Relaxed structures: F-43m CdS(110) on Pnma Sb2Se3(100)

2 cells of CdS(110) on 1 of Sb2Se3(100), with [1-10] along [010]; the film is strained by −0.8% and −3.7% in the plane and +2.2% along its normal. The learned potential PET-MAD placed the film on the substrate, for up to three pairs of terminations. DFT then relaxed up to 6 Å on each side of the interface, with the rest of the substrate held and the rest of the film rigid, and the same atoms of each slab alone.

The strained slab of F-43m CdS(110) alone (22 Cd and 22 S atoms), relaxed in r2SCAN+rVV10:
44
Lattice="3.9915 0 0 0 11.6356 0 0 0 34.56" pbc="T T F"
S 3.021 5.461 6.533
S 3.021 11.279 6.533
Cd 1.024 4.23 7.223
Cd 1.024 10.048 7.223
Cd 3.018 0.898 8.694
Cd 3.018 6.716 8.694
S 1.022 2.425 8.896
S 1.022 8.242 8.896
S 3.018 5.376 10.89
S 3.018 11.194 10.89
Cd 1.022 3.842 10.988
Cd 1.022 9.66 10.988
Cd 3.015 0.881 13.045
S 1.019 2.415 13.044
Cd 3.015 6.699 13.045
S 1.019 8.233 13.044
Cd 1.019 3.79 15.163
S 3.014 5.324 15.161
Cd 1.019 9.608 15.163
S 3.014 11.142 15.161
Cd 3.015 0.881 17.28
S 1.019 2.415 17.279
Cd 3.015 6.699 17.28
S 1.019 8.233 17.279
Cd 1.019 3.79 19.398
S 3.014 5.324 19.397
Cd 1.019 9.608 19.398
S 3.014 11.142 19.397
Cd 3.015 0.881 21.516
S 1.019 2.415 21.514
Cd 3.015 6.699 21.516
S 1.019 8.233 21.514
Cd 1.019 3.838 23.573
Cd 1.019 9.656 23.573
S 3.015 5.372 23.668
S 3.015 11.19 23.668
S 1.02 2.421 25.665
S 1.02 8.238 25.665
Cd 3.016 0.892 25.866
Cd 3.016 6.71 25.866
Cd 1.02 4.226 27.338
Cd 1.02 10.044 27.338
S 3.016 5.458 28.027
S 3.016 11.275 28.027
